Relaxed surfaces of SiNi3 (Pm-3m)

Miller indices refer to the conventional cell with roughly a = 3.5 Å. A slab's termination, or an adsorbate's site, needn't be the most stable one. Unless it was free, the lattice is the bulk crystal's, which may come from another functional.

A (111) slab (15 Ni and 5 Si atoms), relaxed in RPBE:
20
Lattice="4.997 0 0 2.4985 4.3276 0 0 0 22.1401" pbc="T T F"
Si 0 0 7.023
Ni 3.76 2.171 7.008
Ni 6.234 2.171 7.008
Ni 4.997 4.314 7.008
Ni 1.252 0.723 9.034
Ni 3.745 0.723 9.034
Ni 2.499 2.882 9.034
Si 4.997 2.885 9.014
Si 2.499 1.443 11.07
Ni 4.997 1.443 11.07
Ni 3.748 3.606 11.07
Ni 6.246 3.606 11.07
Si 0 0 13.126
Ni 2.499 0.003 13.106
Ni 1.252 2.162 13.106
Ni 3.745 2.162 13.106
Ni 1.237 0.714 15.132
Ni 3.76 0.714 15.132
Ni 2.499 2.899 15.132
Si 4.997 2.885 15.117

A (111) slab with C added as an adsorbate (1 C, 45 Ni and 15 Si atoms), relaxed in RPBE with the first 36 atoms held:
61
Lattice="7.4956 4.3276 0 0 8.6551 0 0 0 22.1401" pbc="T T F"
Si 0 0 5.773
Ni 1.237 2.171 5.758
Ni 3.76 2.171 5.758
Ni 0 4.314 5.758
Si 2.499 4.328 5.773
Ni 4.997 4.314 5.758
Ni 1.261 6.498 5.758
Ni 3.736 6.498 5.758
Ni 6.258 6.498 5.758
Ni 2.499 8.641 5.758
Si 4.997 8.655 5.773
Ni 6.234 10.826 5.758
Ni 1.252 0.723 7.784
Si 0 2.885 7.764
Ni 2.499 2.882 7.784
Si 4.997 2.885 7.764
Ni 1.247 5.05 7.784
Ni 3.75 5.05 7.784
Ni 6.244 5.05 7.784
Ni 0 7.21 7.784
Si 2.499 7.213 7.764
Ni 4.997 7.21 7.784
Ni 3.745 9.378 7.784
Ni 6.249 9.378 7.784
Ni 0 1.443 9.82
Si 2.499 1.443 9.82
Ni 1.249 3.606 9.82
Ni 3.748 3.606 9.82
Ni 6.246 3.606 9.82
Si 0 5.77 9.82
Ni 2.499 5.77 9.82
Si 4.997 5.77 9.82
Ni 1.249 7.934 9.82
Ni 3.748 7.934 9.82
Ni 6.246 7.934 9.82
Ni 4.997 10.098 9.82
Si 0 0 11.791
Ni 3.721 2.148 11.841
Ni 0 4.358 11.841
Ni 3.774 6.476 11.841
Ni 1.23 2.145 11.885
Si 2.499 4.328 11.867
Ni 5.022 4.32 11.884
Ni 1.242 6.517 11.884
Ni 6.265 6.472 11.884
Ni 2.473 8.648 11.885
Si 4.997 8.655 11.867
Ni 6.252 10.845 11.884
Si 4.893 2.825 13.836
Si 0 3.007 13.837
Si 2.604 7.152 13.837
Ni 2.474 2.905 13.894
Ni 3.744 5.017 13.893
Ni 1.28 5.061 13.892
Ni 5.023 7.233 13.892
Ni 3.753 9.345 13.894
Ni 6.217 9.389 13.893
Ni 1.263 0.729 13.998
Ni 6.234 5.056 13.997
Ni 0 7.198 13.997
C 0.001 0.001 15.004

A (111) slab with C added as an adsorbate (1 C, 45 Ni and 15 Si atoms), relaxed in RPBE with the first 36 atoms held:
61
Lattice="7.4956 4.3276 0 0 8.6551 0 0 0 22.1401" pbc="T T F"
Si 0 0 5.773
Ni 1.237 2.171 5.758
Ni 3.76 2.171 5.758
Ni 0 4.314 5.758
Si 2.499 4.328 5.773
Ni 4.997 4.314 5.758
Ni 1.261 6.498 5.758
Ni 3.736 6.498 5.758
Ni 6.258 6.498 5.758
Ni 2.499 8.641 5.758
Si 4.997 8.655 5.773
Ni 6.234 10.826 5.758
Ni 1.252 0.723 7.784
Si 0 2.885 7.764
Ni 2.499 2.882 7.784
Si 4.997 2.885 7.764
Ni 1.247 5.05 7.784
Ni 3.75 5.05 7.784
Ni 6.244 5.05 7.784
Ni 0 7.21 7.784
Si 2.499 7.213 7.764
Ni 4.997 7.21 7.784
Ni 3.745 9.378 7.784
Ni 6.249 9.378 7.784
Ni 0 1.443 9.82
Si 2.499 1.443 9.82
Ni 1.249 3.606 9.82
Ni 3.748 3.606 9.82
Ni 6.246 3.606 9.82
Si 0 5.77 9.82
Ni 2.499 5.77 9.82
Si 4.997 5.77 9.82
Ni 1.249 7.934 9.82
Ni 3.748 7.934 9.82
Ni 6.246 7.934 9.82
Ni 4.997 10.098 9.82
Ni 1.25 2.153 11.844
Ni 3.738 2.168 11.844
Ni 4.988 4.334 11.844
Ni 3.758 6.496 11.844
Ni 6.245 6.48 11.844
Ni 2.507 8.662 11.844
Ni 0 4.328 11.908
Si 2.496 4.329 11.854
Ni 1.249 6.491 11.908
Si 0 8.652 11.854
Si 5 8.657 11.854
Ni 6.247 10.819 11.908
Si 0 2.791 13.846
Si 4.916 2.932 13.846
Si 2.58 7.26 13.846
Ni 2.457 2.915 13.861
Ni 6.251 4.998 13.861
Ni 3.701 5.07 13.861
Ni 5.039 7.243 13.861
Ni 1.244 9.325 13.861
Ni 3.795 9.398 13.861
Ni 1.233 5.058 14.069
Ni 0 7.194 14.069
Ni 6.263 9.386 14.069
C 0 5.77 15.165

A (111) slab with O added as an adsorbate (45 Ni, 1 O and 15 Si atoms), relaxed in RPBE with the first 36 atoms held:
61
Lattice="7.4956 4.3276 0 0 8.6551 0 0 0 22.1401" pbc="T T F"
Si 0 0 5.773
Ni 1.237 2.171 5.758
Ni 3.76 2.171 5.758
Ni 0 4.314 5.758
Si 2.499 4.328 5.773
Ni 4.997 4.314 5.758
Ni 1.261 6.498 5.758
Ni 3.736 6.498 5.758
Ni 6.258 6.498 5.758
Ni 2.499 8.641 5.758
Si 4.997 8.655 5.773
Ni 6.234 10.826 5.758
Ni 1.252 0.723 7.784
Si 0 2.885 7.764
Ni 2.499 2.882 7.784
Si 4.997 2.885 7.764
Ni 1.247 5.05 7.784
Ni 3.75 5.05 7.784
Ni 6.244 5.05 7.784
Ni 0 7.21 7.784
Si 2.499 7.213 7.764
Ni 4.997 7.21 7.784
Ni 3.745 9.378 7.784
Ni 6.249 9.378 7.784
Ni 0 1.443 9.82
Si 2.499 1.443 9.82
Ni 1.249 3.606 9.82
Ni 3.748 3.606 9.82
Ni 6.246 3.606 9.82
Si 0 5.77 9.82
Ni 2.499 5.77 9.82
Si 4.997 5.77 9.82
Ni 1.249 7.934 9.82
Ni 3.748 7.934 9.82
Ni 6.246 7.934 9.82
Ni 4.997 10.098 9.82
Ni 0 4.345 11.836
Ni 3.758 6.473 11.828
Ni 3.737 10.801 11.828
Si 0 0.016 11.891
Ni 1.231 2.169 11.904
Si 2.5 4.321 11.861
Ni 5.018 4.319 11.873
Ni 1.248 6.491 11.85
Ni 6.265 6.497 11.904
Ni 2.478 8.647 11.873
Si 4.996 8.649 11.861
Ni 6.248 10.818 11.85
Ni 2.556 2.91 13.85
Ni 1.258 5.012 13.869
Ni 6.189 4.969 13.935
Ni 3.714 5.063 13.87
Ni 0 7.173 13.877
Si 2.495 7.189 13.852
Ni 4.94 7.237 13.85
Ni 1.306 9.296 13.935
Ni 6.238 9.34 13.869
Ni 3.782 9.391 13.87
Si 5 11.516 13.852
Si 0 2.967 13.967
O 0 1.638 15.038

A (111) slab with O added as an adsorbate (45 Ni, 1 O and 15 Si atoms), relaxed in RPBE with the first 36 atoms held:
61
Lattice="7.4956 4.3276 0 0 8.6551 0 0 0 22.1401" pbc="T T F"
Si 0 0 5.773
Ni 1.237 2.171 5.758
Ni 3.76 2.171 5.758
Ni 0 4.314 5.758
Si 2.499 4.328 5.773
Ni 4.997 4.314 5.758
Ni 1.261 6.498 5.758
Ni 3.736 6.498 5.758
Ni 6.258 6.498 5.758
Ni 2.499 8.641 5.758
Si 4.997 8.655 5.773
Ni 6.234 10.826 5.758
Ni 1.252 0.723 7.784
Si 0 2.885 7.764
Ni 2.499 2.882 7.784
Si 4.997 2.885 7.764
Ni 1.247 5.05 7.784
Ni 3.75 5.05 7.784
Ni 6.244 5.05 7.784
Ni 0 7.21 7.784
Si 2.499 7.213 7.764
Ni 4.997 7.21 7.784
Ni 3.745 9.378 7.784
Ni 6.249 9.378 7.784
Ni 0 1.443 9.82
Si 2.499 1.443 9.82
Ni 1.249 3.606 9.82
Ni 3.748 3.606 9.82
Ni 6.246 3.606 9.82
Si 0 5.77 9.82
Ni 2.499 5.77 9.82
Si 4.997 5.77 9.82
Ni 1.249 7.934 9.82
Ni 3.748 7.934 9.82
Ni 6.246 7.934 9.82
Ni 4.997 10.098 9.82
Ni 6.238 6.485 11.829
Ni 2.5 8.666 11.829
Ni 1.249 2.165 11.85
Si 2.504 4.324 11.859
Ni 5.006 4.318 11.877
Ni 1.239 6.51 11.864
Ni 3.747 6.491 11.85
Si 5.013 8.666 11.866
Ni 7.474 8.655 11.864
Ni 3.76 10.816 11.877
Ni 6.25 10.817 11.883
Si 7.494 12.964 11.866
Si 0.011 2.887 13.849
Ni 6.307 5.093 13.844
Si 2.503 7.202 13.849
Ni 3.739 9.302 13.844
Ni 2.476 2.883 13.89
Si 4.804 2.996 13.935
Ni 1.304 5.017 13.857
Ni 3.738 5.07 13.89
Ni 5.018 7.222 13.856
Ni 1.251 9.353 13.856
Ni 0.062 7.195 13.955
Ni 6.292 9.332 13.955
O 5.968 10.98 14.982
